Relaxed structures from a DFT study of these cases:
- perovskite SrTiO3 with 1 Ti vacancy and 2 O vacancies in 4 formula units; lowest arrangement found, stress-free
- rock-salt SrO; stress-free

They can include metastable forms, forms that only their symmetry keeps from distorting, and reference structures, such as a clean host or a free molecule. Many lattices were held, and may come from another functional. Learned potentials proposed many of the starting structures, and made any amorphous part.

A crystal, started in the perovskite structure (10 O, 4 Sr and 3 Ti atoms), loosely relaxed in PBEsol with the lattice free:
17
Lattice="4.281 3.714 0.0238 4.2286 -3.6705 -0.0615 0.0334 -0.0729 -7.9027" pbc="T T T"
Sr 4.047 -0.215 -7.873
Sr 0.245 -0.099 -7.819
O 4.593 1.418 -6.201
O 3.916 -2.32 -6.068
O 2.165 -0.149 -6
Ti 6.401 1.813 -5.954
Sr 4.102 0.001 -4.277
Sr 0.351 0.05 -4.129
O 6.294 1.555 -4.052
O 5.772 -1.623 -3.627
O 2.421 -0.219 -2.226
O 7.372 0.084 -2.103
Ti 2.488 1.921 -2.076
O 4.431 1.455 -2.038
Ti 6.284 1.67 -2.042
O 5.766 -1.732 -0.655
O 6.473 1.713 -0.186

A crystal, started in the perovskite structure (Sr4Ti3O10), loosely relaxed in PBEsol with the lattice free:
{"group": "Cm", "cell": {"a": 7.775, "b": 7.784, "c": 8.233, "beta": 90.37}, "sites": [["O", "2a", 0.198, 0.5, 0.2349], ["O", "2a", 0.215, 0, 0.2323], ["O", "2a", 0.4272, 0, 0.9387], ["O", "2a", 0.4417, 0, 0.4978], ["O", "2a", 0.4698, 0.5, 0.0084], ["O", "2a", 0.4772, 0.5, 0.4573], ["O", "4b", 0.1522, 0.3181, 0.7312], ["O", "4b", 0.4563, 0.2418, 0.2336], ["Sr", "4b", 0.1997, 0.2415, 0.4581], ["Sr", "4b", 0.2012, 0.2387, 0.0069], ["Ti", "2a", 0.0189, 0.5, 0.7313], ["Ti", "2a", 0.4459, 0.5, 0.2317], ["Ti", "2a", 0.4491, 0, 0.2572]]}

A crystal, started in the perovskite structure (10 O, 4 Sr and 3 Ti atoms), loosely relaxed in PBEsol with the lattice free:
17
Lattice="4.1037 3.8654 0.1821 4.6306 -4.3877 -0.1803 -0.0068 -0.3582 -7.7551" pbc="T T T"
Sr 4.996 -0.962 -7.624
O 1.496 -1.329 -6.574
O 6.88 -0.27 -6.153
Ti 2.544 -2.459 -5.673
O 4.232 -1.928 -5.404
Sr 4.238 3.4 -4.508
O 5.73 1.35 -3.856
Sr 5.309 -1.129 -3.36
O 2.673 1.948 -3.403
O 1.095 -0.169 -2.546
Ti 5.945 1.845 -2.038
Ti 2.571 0.946 -1.938
O 3.355 -0.954 -1.785
O 6.597 0.228 -1.594
O 4.323 1.481 -1.109
O 6.11 -2.565 -0.979
Sr 8.525 -0.618 -0.489

A crystal, started in the perovskite structure (10 O, 4 Sr and 3 Ti atoms), loosely relaxed in PBEsol with the lattice free:
17
Lattice="4.4 4.6276 0.1171 3.9065 -4.135 -0.0464 -0.0686 -0.16 -7.8064" pbc="T T T"
O 6.402 2.149 -7.333
Sr 3.469 -0.643 -7.141
O 4.253 3.533 -6.345
Ti 6.361 -1.43 -5.983
Ti 5.443 2.11 -5.811
O 3.563 1.271 -5.477
O 4.752 -2.02 -5.418
O 5.987 0.292 -5.235
O 1.906 -1.52 -4.719
Sr 3.86 -3.967 -4.381
Sr 4.093 -0.404 -3.653
O 6.797 -0.718 -2.605
O 4.496 -2.569 -2.304
Ti 2.228 2.037 -1.634
O 3.286 0.609 -1.517
Sr 7.609 0.605 -0.65
O 5.924 -1.262 0.005

A crystal, started in the perovskite structure (10 O, 4 Sr and 3 Ti atoms), relaxed in PBEsol with the lattice free:
17
Lattice="3.8291 4.0291 -0.1218 3.8298 -4.03 -0.1241 0.2471 -0.0021 -7.7183" pbc="T T T"
O 2.339 -2.024 -7.726
O 3.916 1.989 -6.465
O 5.903 -0.082 -6.048
Ti 2.083 -1.962 -5.943
O 2.07 0.016 -5.916
O 4.07 -2.04 -5.762
Ti 2.222 2.038 -5.616
O 5.642 2.003 -4.123
Sr 4.135 -0.143 -3.921
O 2.592 2.014 -3.931
Sr 0.286 0.164 -3.78
Ti 2.102 -2.012 -2.064
O 3.856 -2 -2.101
O 5.397 0.276 -1.928
O 1.54 -0.284 -1.791
Sr 7.557 0.089 -0.252
Sr 3.756 -0.088 -0.148

A crystal, started in the perovskite structure (10 O, 4 Sr and 3 Ti atoms), relaxed in r2SCAN+rVV10 with the lattice free:
17
Lattice="3.8209 4.043 -0.1259 3.8232 -4.0455 -0.1292 0.2556 -0.0032 -7.7275" pbc="T T T"
O 2.286 -2.037 -7.745
O 3.908 1.99 -6.454
O 5.902 -0.088 -6.052
Ti 2.078 -1.963 -5.952
O 2.074 0.007 -5.921
O 4.063 -2.053 -5.805
Ti 2.214 2.05 -5.621
O 5.656 2.01 -4.132
Sr 4.094 -3.876 -3.908
Sr 4.114 -0.146 -3.929
O 2.564 2.017 -3.931
Ti 2.11 -2.019 -2.062
O 3.86 -2.008 -2.068
O 5.433 0.262 -1.959
O 1.585 -0.27 -1.813
Sr 7.55 0.084 -0.273
Sr 3.76 -0.08 -0.167

A crystal, started in the perovskite structure (Sr4Ti3O10), relaxed in LDA with the lattice free:
{"group": "Cm", "cell": {"a": 7.566, "b": 7.956, "c": 7.636, "beta": 93.68}, "sites": [["O", "2a", 0.0324, 0.5, 0.5106], ["O", "2a", 0.2437, 0, 0.732], ["O", "2a", 0.2528, 0, 0.2565], ["O", "2a", 0.2663, 0.5, 0.8231], ["O", "2a", 0.4279, 0.5, 0.4976], ["O", "2a", 0.4803, 0, 0.9945], ["O", "4b", 0.0047, 0.2447, 0.758], ["O", "4b", 0.0485, 0.2807, 0.2268], ["Sr", "4b", 0.2283, 0.2311, 0.4893], ["Sr", "4b", 0.2608, 0.239, 0.0034], ["Ti", "2a", 0.0041, 0.5, 0.7617], ["Ti", "2a", 0.4831, 0, 0.2582], ["Ti", "2a", 0.4842, 0.5, 0.7191]]}

A crystal, started in the rock salt structure (SrO), relaxed in PBEsol with the lattice free:
{"group": "Fm-3m", "cell": {"a": 5.125}, "sites": [["O", "4b", 0, 0, 0.5], ["Sr", "4a", 0, 0, 0]]}

A crystal, started in the rock salt structure (SrO), relaxed in r2SCAN+rVV10 with the lattice free:
{"group": "Fm-3m", "cell": {"a": 5.142}, "sites": [["O", "4b", 0, 0, 0.5], ["Sr", "4a", 0, 0, 0]]}

A crystal, started in the rock salt structure (SrO), relaxed in LDA with the lattice free:
{"group": "Fm-3m", "cell": {"a": 5.069}, "sites": [["O", "4b", 0, 0, 0.5], ["Sr", "4a", 0, 0, 0]]}
